Relaxed point defects in La3Zn3SbAs2O3 (C2/m)

Each is one defect in a periodic cell, named by the atoms that it adds and removes. Nearby atoms may have rearranged, and its site needn't be the most stable one. Unless it was free, the lattice is the bulk crystal's, which may come from another functional.

Zn in place of one La atom (As12La17O18Sb6Zn19, charge -1), loosely relaxed in r2SCAN:
72
Lattice="0 -12.4676 0 10.8067 -6.2338 0.0354 1.2373 -6.2338 10.8737" pbc="T T T"
O 5.215 -12.47 0.841
O 1.052 -10.177 0.846
O 0.933 -2.506 0.824
O 8.402 -14.531 0.899
O 8.397 -10.416 0.894
O 4.791 -8.296 0.892
O 1.195 -6.249 0.903
O 8.377 -6.206 0.916
O 4.819 -4.185 0.894
Zn 1.715 -12.081 1.288
La 9.529 -16.571 1.516
La 5.981 -14.552 1.51
La 9.608 -12.465 1.494
La 5.993 -10.4 1.51
La 9.555 -8.381 1.517
La 2.398 -8.32 1.512
La 6.006 -6.238 1.501
La 2.381 -4.16 1.518
Sb 11.084 -18.71 3.581
As 7.212 -16.63 3.719
As 3.608 -14.625 3.706
As 10.77 -14.555 3.731
As 3.563 -10.387 3.654
As 7.203 -8.325 3.718
Sb 7.195 -12.47 3.804
As 10.763 -10.387 3.762
Sb 3.612 -6.249 3.803
Zn 8.406 -18.715 4.284
Zn 4.601 -12.494 4.328
Zn 1.049 -6.241 4.422
Zn 1.308 -14.708 4.514
Zn 4.858 -8.455 4.528
Zn 4.882 -16.538 4.568
Zn 8.455 -14.655 4.574
Zn 8.45 -10.296 4.591
Zn 1.28 -10.236 4.557
Zn 3.635 -14.689 6.316
Zn 3.626 -10.268 6.328
Zn 7.189 -16.514 6.377
Zn 10.791 -14.633 6.37
Zn 10.799 -10.296 6.383
Zn 7.182 -8.429 6.371
Zn 11.082 -18.685 6.537
Zn 7.397 -12.467 6.506
Zn 3.819 -6.243 6.518
Sb 8.5 -18.707 7.033
Sb 4.84 -12.478 7.117
As 1.293 -14.565 7.176
As 8.476 -14.567 7.226
As 8.476 -10.377 7.239
As 1.293 -10.349 7.192
Sb 1.264 -6.244 7.172
As 4.888 -16.634 7.281
As 4.882 -8.329 7.258
La 9.63 -20.787 9.396
La 2.422 -16.55 9.379
La 9.632 -16.589 9.397
La 6.05 -14.554 9.402
La 2.441 -12.459 9.404
La 9.607 -12.459 9.424
La 6.047 -10.376 9.404
La 6.013 -18.699 9.513
La 2.436 -8.343 9.487
O 10.798 -22.828 10.008
O 7.252 -20.814 9.984
O 10.846 -18.692 10.003
O 7.251 -16.582 9.985
O 3.638 -14.526 9.997
O 10.76 -14.536 10.002
O 7.236 -12.475 10.007
O 3.673 -10.424 9.992
O 3.546 -18.673 10.3

Zn in place of one La atom (As12La17O18Sb6Zn19, charge -2, atomic moments summing to 0.5 μB), loosely relaxed in r2SCAN:
72
Lattice="0 -12.4676 0 10.8067 -6.2338 0.0354 1.2373 -6.2338 10.8737" pbc="T T T"
O 5.288 -12.495 0.816
O 1.006 -10.114 0.819
O 0.915 -2.544 0.812
O 8.414 -14.539 0.905
O 8.392 -10.419 0.905
O 4.792 -8.281 0.892
O 1.19 -6.249 0.903
O 8.365 -6.221 0.926
O 4.814 -4.199 0.901
Zn 2.17 -11.893 1.344
La 9.558 -16.603 1.521
La 6 -14.574 1.514
La 9.607 -12.474 1.499
La 5.969 -10.407 1.514
La 9.556 -8.378 1.528
La 2.392 -8.335 1.501
La 6.003 -6.244 1.511
La 2.375 -4.168 1.521
Sb 11.024 -18.711 3.573
As 3.537 -10.41 3.634
As 7.209 -16.639 3.727
As 3.602 -14.635 3.694
As 10.768 -14.561 3.735
As 7.176 -8.329 3.737
Sb 7.196 -12.476 3.799
As 10.758 -10.387 3.767
Sb 3.606 -6.266 3.816
Zn 8.417 -18.726 4.328
Zn 4.594 -12.502 4.315
Zn 1.043 -6.243 4.424
Zn 1.292 -14.685 4.496
Zn 1.258 -10.265 4.549
Zn 4.875 -16.542 4.566
Zn 8.451 -14.663 4.571
Zn 8.439 -10.293 4.591
Zn 4.829 -8.488 4.553
Zn 3.61 -14.686 6.306
Zn 3.609 -10.236 6.325
Zn 11.037 -18.685 6.429
Zn 7.185 -16.525 6.373
Zn 10.795 -14.641 6.372
Zn 10.799 -10.287 6.389
Zn 7.16 -8.411 6.384
Zn 7.393 -12.466 6.503
Zn 3.807 -6.237 6.537
Sb 8.47 -18.707 7.104
Sb 4.829 -12.466 7.092
As 1.277 -14.55 7.179
As 8.472 -14.57 7.223
As 1.281 -10.36 7.2
As 8.468 -10.37 7.234
Sb 1.249 -6.243 7.175
As 4.88 -16.62 7.272
As 4.868 -8.317 7.3
La 9.629 -20.795 9.403
La 2.42 -16.569 9.389
La 9.629 -16.593 9.409
La 6.042 -14.542 9.393
La 2.437 -12.456 9.398
La 9.607 -12.464 9.426
La 6.043 -10.389 9.402
La 6.002 -18.702 9.502
La 2.441 -8.324 9.495
O 10.766 -22.854 10.006
O 7.263 -20.864 9.995
O 10.849 -18.698 10.014
O 7.248 -16.545 9.996
O 3.652 -14.517 9.986
O 10.739 -14.527 10.013
O 7.24 -12.478 10.009
O 3.682 -10.426 9.997
O 3.596 -18.644 10.159
